Relaxed structures: Al0.125Ga0.875As0.625Sb0.375/In0.4375Al0.125Ga0.4375As on InP(001)

Each layer is strained to the substrate's lattice, and an alloy is one quasirandom cell.

A superlattice of the two layers (Al5As41Ga31In12Sb7), relaxed in r2SCAN:
96
Lattice="8.3226 0 0 0 8.3226 0 0 0 34.7077" pbc="T T T"
Ga 0.028 0.009 0.8
Ga 0.028 4.155 0.846
Ga 4.133 8.302 0.826
Ga 4.134 4.178 0.875
As 6.256 8.313 2.14
As 2.065 0.01 2.23
As 6.256 4.17 2.176
As 2.065 4.153 2.264
Ga 6.249 2.072 3.528
Ga 6.311 6.252 3.51
Ga 2.075 2.074 3.641
Ga 1.994 6.251 3.595
As 4.213 2.077 4.966
As 8.276 2.075 4.966
Sb 4.193 6.249 5.04
As 8.274 6.246 4.985
Al 8.22 4.151 6.343
Ga 8.234 0.008 6.351
Ga 4.269 0.126 6.462
Al 4.282 4.025 6.467
Sb 2.056 0.043 7.876
As 6.286 0.038 7.868
Sb 2.052 4.117 7.88
As 6.29 4.122 7.881
Ga 6.251 6.251 9.211
Ga 6.347 2.072 9.322
Ga 2.087 6.246 9.377
Ga 1.962 2.077 9.496
Sb 4.195 2.068 10.87
As 8.273 2.069 10.874
Sb 4.21 6.257 10.874
Sb 8.284 6.255 10.864
Ga 8.291 4.057 12.313
Ga 8.293 0.107 12.364
Ga 4.19 4.155 12.422
Ga 4.19 0.011 12.474
As 2.044 4.132 13.689
As 2.042 0.038 13.763
As 6.282 0.043 13.831
As 6.28 4.125 13.759
Ga 1.966 6.215 15.044
Ga 6.363 6.217 15.088
Ga 2.071 2.121 15.156
Ga 6.253 2.119 15.229
As 0.016 6.146 16.538
Sb 4.152 6.18 16.481
As 0.032 2.175 16.577
As 4.132 2.167 16.555
Al 0.022 4.17 18.026
In 0.03 8.31 18.041
In 4.13 0.071 18.118
Ga 4.135 4.108 18.05
As 6.236 4.144 19.363
As 2.085 4.227 19.46
As 6.261 0.017 19.591
As 2.059 8.239 19.688
Ga 2.101 6.175 21.018
In 6.212 6.177 21.031
In 2.082 2.137 21.076
In 6.231 2.148 21.072
As 0.104 6.125 22.455
As 4.049 6.221 22.547
As 8.318 2.189 22.62
As 4.155 2.082 22.673
Ga 0.035 4.204 23.977
Ga 4.127 4.187 23.971
In 0.027 8.274 23.978
Ga 4.115 8.281 23.994
As 6.24 4.274 25.275
As 2.084 4.166 25.381
As 6.139 8.215 25.406
As 2.165 0 25.512
Ga 2.099 2.135 26.818
In 6.225 2.132 26.803
Ga 2.098 6.194 26.803
Al 6.222 6.193 26.791
As 8.319 6.145 28.135
As 4.162 6.129 28.168
As 0.107 2.174 28.256
As 4.055 2.188 28.293
Al 0.031 4.201 29.659
Ga 4.121 4.206 29.694
In 0.04 8.281 29.674
In 4.121 8.277 29.679
As 6.246 4.174 30.988
As 2.068 4.283 31.109
As 6.242 8.32 31.173
As 2.081 8.201 31.293
In 2.091 2.127 32.633
In 6.229 2.136 32.647
Ga 2.077 6.195 32.696
In 6.248 6.196 32.67
As 0.008 2.103 34.196
As 4.151 2.103 34.238
As 0.094 6.218 34.168
As 4.07 6.213 34.162
